Relaxed structures: Pnma MoGe2(001) on P4/mmm SrNb4O6(001)

4 cells of MoGe2(001) on 5 of SrNb4O6(001), with [120] along [120]; the film is strained by +3.9% and −4.7% in the plane and +0.5% along its normal. The learned potential PET-MAD placed the film on the substrate, for up to three pairs of terminations. DFT then relaxed up to 6 Å on each side of the interface, with the rest of the substrate held and the rest of the film rigid, and the same atoms of each slab alone.

The strained slab of Pnma MoGe2(001) alone (48 Ge and 24 Mo atoms), relaxed in r2SCAN+rVV10:
72
Lattice="4.162 8.324 0 -8.324 4.162 0 0 0 25.6" pbc="T T F"
Ge -3.025 2.43 6.748
Ge -4.065 5.551 6.747
Ge -5.104 8.672 6.75
Ge 2.179 7.633 6.75
Mo -0.748 1.457 7.032
Mo -1.787 4.577 7.032
Mo -2.827 7.695 7.032
Mo -3.869 10.819 7.031
Mo -4.698 3.606 8.31
Mo 1.545 5.687 8.309
Mo -5.738 6.727 8.31
Mo 0.504 8.809 8.31
Ge 0.123 3.479 8.426
Ge -7.16 4.52 8.421
Ge -0.917 6.6 8.428
Ge -1.958 9.722 8.422
Ge -1.262 1.283 9.41
Ge -2.303 4.404 9.41
Ge -3.343 7.525 9.41
Ge -4.383 10.648 9.409
Ge -3.492 2.274 10.172
Ge -4.532 5.396 10.172
Ge 1.712 7.477 10.172
Ge -5.572 8.517 10.172
Ge -5.919 3.199 10.852
Ge 0.324 5.281 10.853
Ge -6.96 6.321 10.853
Ge -0.717 8.402 10.853
Mo -1.105 3.069 11.239
Mo -2.145 6.191 11.239
Mo 4.098 8.272 11.239
Mo -3.186 9.312 11.239
Mo 2.004 4.108 12.626
Mo -5.279 5.148 12.626
Mo 0.964 7.229 12.626
Mo -0.077 10.351 12.626
Ge -1.773 1.108 12.941
Ge -2.814 4.23 12.941
Ge -3.854 7.351 12.941
Ge -4.895 10.473 12.941
Ge -0.381 3.315 13.671
Ge -7.665 4.355 13.671
Ge -1.421 6.436 13.671
Ge -2.462 9.558 13.671
Ge -5.469 3.351 14.479
Ge 0.774 5.432 14.479
Ge -6.509 6.473 14.479
Ge -0.266 8.554 14.479
Ge -3.052 2.427 15.247
Ge -4.092 5.548 15.247
Ge 2.151 7.629 15.247
Ge -5.133 8.67 15.247
Mo -0.585 1.513 15.526
Mo -1.626 4.635 15.526
Mo -2.666 7.756 15.526
Mo -3.707 10.877 15.526
Mo -4.69 3.615 16.925
Mo 1.553 5.697 16.925
Mo -5.731 6.737 16.925
Mo 0.513 8.818 16.925
Ge 0.147 3.491 17.075
Ge -7.137 4.531 17.075
Ge -0.894 6.612 17.075
Ge -1.934 9.734 17.075
Ge -1.238 1.303 18.105
Ge -2.278 4.425 18.105
Ge -3.319 7.546 18.105
Ge -4.359 10.668 18.105
Ge -3.463 2.293 18.882
Ge -4.504 5.415 18.882
Ge 1.739 7.496 18.882
Ge -5.544 8.536 18.882

The interface (48 Ge, 24 Mo, 40 Nb, 60 O and 10 Sr atoms), relaxed in r2SCAN+rVV10:
182
Lattice="4.162 8.324 0 -8.324 4.162 0 0 0 43.2" pbc="T T F"
O -4.163 2.082 7.157
O -0.001 2.082 7.157
O -6.248 4.165 7.154
O -2.086 4.165 7.154
O 2.076 4.165 7.154
O -4.163 6.244 7.157
O -0.001 6.244 7.157
O -2.086 8.327 7.154
O 2.076 8.327 7.154
O -4.163 10.406 7.157
Nb -2.077 2.088 7.284
Nb -6.239 6.25 7.284
Nb -2.077 6.25 7.284
Nb 2.085 6.25 7.284
Nb -2.077 10.412 7.284
Nb -4.163 2.081 9.192
Nb -0.001 2.081 9.192
Nb -6.241 4.154 9.192
Nb -2.079 4.154 9.192
Nb -4.163 6.243 9.192
Nb -0.001 6.243 9.192
Nb -6.241 8.316 9.192
Nb -2.079 8.316 9.192
Nb 2.083 8.316 9.192
Nb -4.163 10.405 9.192
O 0.001 0.001 9.363
O -4.161 4.163 9.363
O 0.001 4.163 9.363
O -4.161 8.325 9.363
O 0.001 8.325 9.363
O -4.162 2.081 11.389
Nb -2.081 2.081 11.389
O 0 2.081 11.389
O -6.243 4.162 11.389
O -2.081 4.162 11.389
O 2.081 4.162 11.389
Nb -6.243 6.243 11.389
O -4.162 6.243 11.389
Nb -2.081 6.243 11.389
O 0 6.243 11.389
Nb 2.081 6.243 11.389
O -2.081 8.324 11.389
O 2.081 8.324 11.389
O -4.162 10.405 11.389
Nb -2.081 10.405 11.389
O 0 0 13.425
O -4.162 4.162 13.425
O 0 4.162 13.425
O -4.162 8.324 13.425
O 0 8.324 13.425
Nb -4.162 2.081 13.517
Nb 0 2.081 13.517
Nb -6.243 4.162 13.517
Nb -2.081 4.162 13.517
Nb 2.081 4.162 13.517
Nb -4.162 6.243 13.517
Nb 0 6.243 13.517
Nb -2.081 8.324 13.517
Nb 2.081 8.324 13.517
Nb -4.162 10.405 13.517
Nb -2.081 2.081 15.463
Nb -6.243 6.243 15.463
Nb -2.081 6.243 15.463
Nb 2.081 6.243 15.463
Nb -2.081 10.405 15.463
O -4.162 2.081 15.641
O 0 2.081 15.641
O -6.243 4.162 15.641
O -2.081 4.162 15.641
O 2.081 4.162 15.641
O -4.162 6.243 15.641
O 0 6.243 15.641
O -2.081 8.324 15.641
O 2.081 8.324 15.641
O -4.162 10.405 15.641
O -2.431 2.104 17.502
Sr -4.051 4.13 17.518
Sr 0.081 4.235 17.493
O 1.923 6.196 17.521
Sr -4.087 8.253 17.485
Sr 0.077 8.354 17.472
Sr -4.06 12.389 17.52
O -2.12 6.317 17.617
O -6.084 6.388 17.556
O -1.966 10.271 17.574
O 0.001 2.077 18.969
O -4.16 10.282 19.098
O 2.138 8.36 19.233
O -6.115 4.15 19.275
O -1.98 4.111 19.293
Nb -1.866 2.049 19.375
Nb -6.15 6.169 19.519
Nb 2.229 6.192 19.472
Nb -1.992 6.274 19.628
O 0.059 6.264 19.592
O -6.197 8.352 19.646
Nb -2.017 10.416 19.559
O -4.154 6.235 19.701
O -0.03 10.38 19.73
O -2.025 8.296 19.761
O -6.91 6.117 21.189
O -1.813 2.098 21.264
O 2.476 6.623 21.271
Sr 0.455 8.322 21.313
O -2.655 10.618 21.291
Sr 0.008 4.116 21.427
O -2.001 5.746 21.397
Sr -3.748 3.965 21.459
Sr -4.122 8.619 21.62
Sr -8.264 4.206 22.083
Ge -5.54 4.651 23.942
Ge 0.459 6.579 23.928
Ge -6.431 7.83 23.923
Ge -0.493 9.88 23.912
Ge -4.134 6.799 24.615
Ge 1.98 8.841 24.607
Ge -5.191 10.062 24.649
Ge -3.149 3.655 24.674
Ge -0.495 2.843 25.819
Ge -7.787 3.896 25.814
Ge -2.58 9.109 25.816
Mo 0.913 5.047 25.944
Ge -1.489 5.978 25.865
Mo -6.388 6.104 25.914
Mo -0.176 8.168 25.947
Mo -5.365 2.972 25.972
Mo -1.36 0.829 27.227
Mo -2.385 3.952 27.229
Mo -3.414 7.075 27.224
Mo -4.465 10.202 27.245
Ge -4.812 4.896 27.648
Ge 1.426 6.962 27.649
Ge -5.832 7.999 27.653
Ge 0.381 10.088 27.658
Ge -7.246 5.808 28.348
Ge 0.047 4.763 28.358
Ge -1.002 7.888 28.36
Ge -2.051 11.008 28.369
Ge -1.114 2.642 29.098
Ge -2.151 5.764 29.103
Ge -3.192 8.886 29.105
Ge -4.238 12.019 29.102
Ge -3.536 3.569 29.867
Ge 2.707 5.65 29.867
Ge -4.577 6.69 29.867
Ge 1.666 8.771 29.867
Mo 1.281 3.447 30.186
Mo -6.002 4.487 30.186
Mo 0.241 6.568 30.186
Mo -0.8 9.69 30.186
Mo -1.836 2.403 31.549
Mo -2.877 5.524 31.549
Mo 3.367 7.605 31.549
Mo -3.917 8.646 31.549
Ge 0.647 1.499 31.988
Ge -0.393 4.621 31.988
Ge -1.434 7.742 31.988
Ge -2.474 10.864 31.988
Ge -5.224 4.746 32.658
Ge 1.019 6.827 32.658
Ge -6.265 7.868 32.658
Ge -0.022 9.949 32.658
Ge -2.969 3.76 33.45
Ge -4.01 6.882 33.45
Ge 2.234 8.963 33.45
Ge -5.05 10.003 33.45
Mo -5.421 2.948 34.52
Mo 0.823 5.029 34.52
Mo -6.461 6.069 34.52
Mo -0.218 8.151 34.52
Ge -0.56 2.832 34.742
Ge -1.601 5.954 34.742
Ge -2.641 9.075 34.742
Ge -3.682 12.197 34.742
Mo -2.602 3.886 35.859
Mo -3.642 7.008 35.859
Mo 2.601 9.089 35.859
Mo -4.683 10.129 35.859
Ge -4.859 4.868 36.091
Ge 1.385 6.949 36.091
Ge -5.899 7.99 36.091
Ge 0.344 10.071 36.091

The strained slab of Pnma MoGe2(001) alone (48 Ge and 24 Mo atoms), relaxed in r2SCAN+rVV10:
72
Lattice="4.162 8.324 0 -8.324 4.162 0 0 0 25.6" pbc="T T F"
Ge 1.617 3.551 6.519
Ge -5.636 4.601 6.509
Ge 0.607 6.682 6.509
Ge -0.464 9.794 6.519
Ge -3.411 3.597 7.5
Ge 2.832 5.678 7.5
Ge -4.458 6.738 7.5
Ge 1.785 8.819 7.5
Ge -0.521 2.839 8.573
Ge -1.565 5.96 8.571
Ge -2.601 9.082 8.573
Ge -3.646 12.203 8.571
Mo -5.477 2.924 8.792
Mo 0.766 5.005 8.792
Mo -6.516 6.04 8.792
Mo -0.273 8.122 8.792
Mo -1.404 0.811 9.97
Mo -2.444 3.931 9.97
Mo -3.485 7.054 9.97
Mo -4.525 10.174 9.97
Ge -4.885 4.852 10.437
Ge 1.358 6.933 10.437
Ge -5.928 7.973 10.436
Ge 0.315 10.054 10.436
Ge -0.042 4.734 11.168
Ge -7.326 5.774 11.168
Ge -1.083 7.855 11.168
Ge -2.123 10.976 11.168
Ge -1.206 2.61 11.876
Ge -2.247 5.732 11.876
Ge -3.287 8.853 11.876
Ge -4.328 11.975 11.876
Ge -3.614 3.538 12.659
Ge 2.629 5.619 12.659
Ge -4.655 6.66 12.659
Ge 1.588 8.74 12.659
Mo 1.203 3.416 12.978
Mo -6.08 4.457 12.978
Mo 0.163 6.538 12.978
Mo -0.878 9.659 12.978
Mo -1.914 2.372 14.341
Mo -2.954 5.494 14.341
Mo 3.289 7.575 14.341
Mo -3.995 8.615 14.341
Ge 0.57 1.468 14.78
Ge -0.471 4.59 14.78
Ge -1.511 7.711 14.78
Ge -2.552 10.833 14.78
Ge -5.302 4.715 15.45
Ge 0.941 6.796 15.45
Ge -6.343 7.837 15.45
Ge -0.1 9.918 15.45
Ge -3.047 3.729 16.243
Ge -4.087 6.851 16.243
Ge 2.156 8.932 16.243
Ge -5.128 9.973 16.243
Mo -5.499 2.917 17.312
Mo 0.745 4.998 17.312
Mo -6.539 6.039 17.312
Mo -0.296 8.12 17.312
Ge -0.638 2.801 17.534
Ge -1.679 5.923 17.534
Ge -2.719 9.044 17.534
Ge -3.76 12.166 17.534
Mo -2.679 3.855 18.652
Mo -3.72 6.977 18.652
Mo 2.523 9.058 18.652
Mo -4.76 10.098 18.652
Ge -4.936 4.837 18.884
Ge 1.307 6.918 18.884
Ge -5.977 7.959 18.884
Ge 0.266 10.04 18.884

The interface (48 Ge, 24 Mo, 40 Nb, 60 O and 10 Sr atoms), relaxed in r2SCAN+rVV10:
182
Lattice="4.162 8.324 0 -8.324 4.162 0 0 0 43.2" pbc="T T F"
O -4.163 2.082 7.283
O -0.001 2.082 7.283
O -6.248 4.165 7.281
O -2.086 4.165 7.281
O 2.076 4.165 7.281
O -4.163 6.244 7.283
O -0.001 6.244 7.283
O -2.086 8.327 7.281
O 2.076 8.327 7.281
O -4.163 10.406 7.283
Nb -2.077 2.088 7.41
Nb -6.239 6.25 7.41
Nb -2.077 6.25 7.41
Nb 2.085 6.25 7.41
Nb -2.077 10.412 7.41
Nb -4.163 2.081 9.318
Nb -0.001 2.081 9.318
Nb -6.241 4.154 9.319
Nb -2.079 4.154 9.319
Nb -4.163 6.243 9.318
Nb -0.001 6.243 9.318
Nb -6.241 8.316 9.319
Nb -2.079 8.316 9.319
Nb 2.083 8.316 9.319
Nb -4.163 10.405 9.318
O 0.001 0.001 9.489
O -4.161 4.163 9.489
O 0.001 4.163 9.489
O -4.161 8.325 9.489
O 0.001 8.325 9.489
O -4.162 2.081 11.515
Nb -2.081 2.081 11.515
O 0 2.081 11.515
O -6.243 4.162 11.515
O -2.081 4.162 11.515
O 2.081 4.162 11.515
Nb -6.243 6.243 11.515
O -4.162 6.243 11.515
Nb -2.081 6.243 11.515
O 0 6.243 11.515
Nb 2.081 6.243 11.515
O -2.081 8.324 11.515
O 2.081 8.324 11.515
O -4.162 10.405 11.515
Nb -2.081 10.405 11.515
O 0 0 13.552
Nb -4.162 2.081 13.643
Nb 0 2.081 13.643
Nb -6.243 4.162 13.643
O -4.162 4.162 13.552
Nb -2.081 4.162 13.643
O 0 4.162 13.552
Nb 2.081 4.162 13.643
Nb -4.162 6.243 13.643
Nb 0 6.243 13.643
O -4.162 8.324 13.552
Nb -2.081 8.324 13.643
O 0 8.324 13.552
Nb 2.081 8.324 13.643
Nb -4.162 10.405 13.643
Nb -2.081 2.081 15.59
Nb -6.243 6.243 15.59
Nb -2.081 6.243 15.59
Nb 2.081 6.243 15.59
Nb -2.081 10.405 15.59
O -4.162 2.081 15.768
O 0 2.081 15.768
O -6.243 4.162 15.768
O -2.081 4.162 15.768
O 2.081 4.162 15.768
O -4.162 6.243 15.768
O 0 6.243 15.768
O -2.081 8.324 15.768
O 2.081 8.324 15.768
O -4.162 10.405 15.768
Sr -4.133 4.154 17.517
Sr -4.169 8.346 17.528
Sr -0.023 8.351 17.522
Sr -0.09 0.09 17.588
Sr -0.035 4.214 17.571
O -1.904 10.207 17.63
O -2.058 2.08 17.68
O -1.989 6.219 17.747
O 1.911 6.184 17.745
O -6.277 6.417 17.694
O -6.294 4.197 19.325
O -4.168 10.446 19.3
O -4.202 6.352 19.55
O 2.011 8.368 19.532
Nb -2.186 10.541 19.509
Nb -2.08 2.111 19.628
O -0.007 2.131 19.594
O -4.148 2.184 19.609
O -2.088 4.149 19.581
Nb -6.302 6.379 19.611
Nb -2.117 6.296 19.708
Nb 2.026 6.329 19.698
O -2.127 8.319 19.688
O 2.023 4.215 19.83
O -0.02 6.316 19.937
Sr -4.297 4.259 21.123
Sr -4.15 8.576 21.294
Sr -0.161 8.648 21.287
O -2.15 10.487 21.376
O -6.26 5.87 21.507
O 2.641 6.506 21.522
Sr 0.04 0.193 21.579
O -1.937 1.975 21.591
O -2.346 5.91 21.586
Sr -0.489 4.205 21.703
Ge -5.793 5.873 23.553
Mo 2.666 6.637 23.72
Mo -2.341 1.703 23.802
Ge -4.492 2.819 23.874
Ge 1.715 4.439 23.902
Mo -3.306 5.264 24.037
Ge 0.564 7.859 24.062
Mo -4.163 7.785 24.248
Ge -3.265 10.131 24.299
Mo -6.264 3.901 25.224
Ge -0.542 0.417 25.288
Mo 0.883 2.655 25.327
Mo -0.125 5.817 25.327
Mo -1.23 9.002 25.312
Ge -1.551 3.631 25.394
Ge -2.486 6.809 25.877
Ge 2.503 6.569 26.319
Ge -2.877 1.457 26.352
Ge -3.945 4.582 26.392
Ge -5 7.756 26.515
Ge -0.99 10.776 27.144
Ge 1.059 4.518 27.173
Ge -6.181 5.57 27.19
Ge 0.137 7.608 27.163
Ge -3.429 11.649 27.814
Ge -0.301 2.295 27.861
Ge -1.321 5.423 27.935
Ge -2.379 8.608 27.913
Mo -2.768 3.226 28.229
Mo 2.429 8.416 28.229
Mo -3.783 6.347 28.276
Mo -4.891 9.472 28.309
Mo 0.355 4.266 29.641
Mo -6.929 5.307 29.641
Mo -0.686 7.388 29.641
Mo -1.726 10.509 29.641
Ge -4.463 4.388 29.956
Ge 1.78 6.469 29.956
Ge -5.504 7.51 29.956
Ge 0.739 9.591 29.956
Ge -2.03 3.473 30.686
Ge -3.071 6.595 30.686
Ge 3.172 8.676 30.686
Ge -4.111 9.716 30.686
Ge 0.165 2.469 31.495
Ge -0.875 5.591 31.495
Ge -1.916 8.712 31.495
Ge -2.956 11.834 31.495
Ge -4.701 2.585 32.262
Ge 1.542 4.666 32.262
Ge -5.742 5.707 32.262
Ge 0.502 7.788 32.262
Mo -2.235 1.671 32.541
Mo -3.275 4.793 32.541
Mo 2.968 6.874 32.541
Mo -4.316 7.915 32.541
Mo 0.944 2.733 33.941
Mo -6.339 3.774 33.941
Mo -0.096 5.855 33.941
Mo -1.137 8.977 33.941
Ge -0.462 0.528 34.09
Ge -1.502 3.649 34.09
Ge -2.543 6.771 34.09
Ge -3.583 9.892 34.09
Ge -2.887 1.462 35.12
Ge -3.928 4.583 35.12
Ge 2.316 6.665 35.12
Ge -4.968 7.705 35.12
Ge 1.13 4.533 35.897
Ge -6.153 5.573 35.897
Ge 0.09 7.654 35.897
Ge -0.951 10.776 35.897
